Relaxed structures: Cu6Sn5 with Pt on 2 of 12 Cu sites and Ga on 1 of 10 Sn sites

The cell and atoms relaxed within their starting symmetry. The learned potential PET-MAD chose the sites of any additives.

The crystal (Cu10GaPt2Sn9), relaxed in r2SCAN:
22
Lattice="6.6256 0.0223 0.0354 2.6221 6.0762 0.0523 1.3154 0.8951 9.6711" pbc="T T T"
Sn 5.004 4.732 0.382
Pt 1.907 1.307 1.023
Sn 8.078 3.993 1.482
Cu 3.914 2.801 2.038
Sn 6.169 1.436 2.482
Cu 3.573 5.225 2.6
Cu 5.825 4.061 3.003
Sn 3.067 0.656 3.424
Cu 7.946 5.277 3.859
Ga 3.606 3.807 4.6
Cu 3.25 6.399 4.9
Sn 7.002 3.192 5.166
Pt 2.632 1.784 5.811
Sn 7.498 6.33 6.288
Cu 4.794 3.006 6.719
Cu 6.909 1.663 7.311
Sn 4.405 5.557 7.26
Cu 6.681 4.256 7.804
Sn 2.478 3.043 8.231
Cu 8.62 5.687 8.691
Sn 5.603 2.319 9.44
Cu 10.51 6.922 9.72
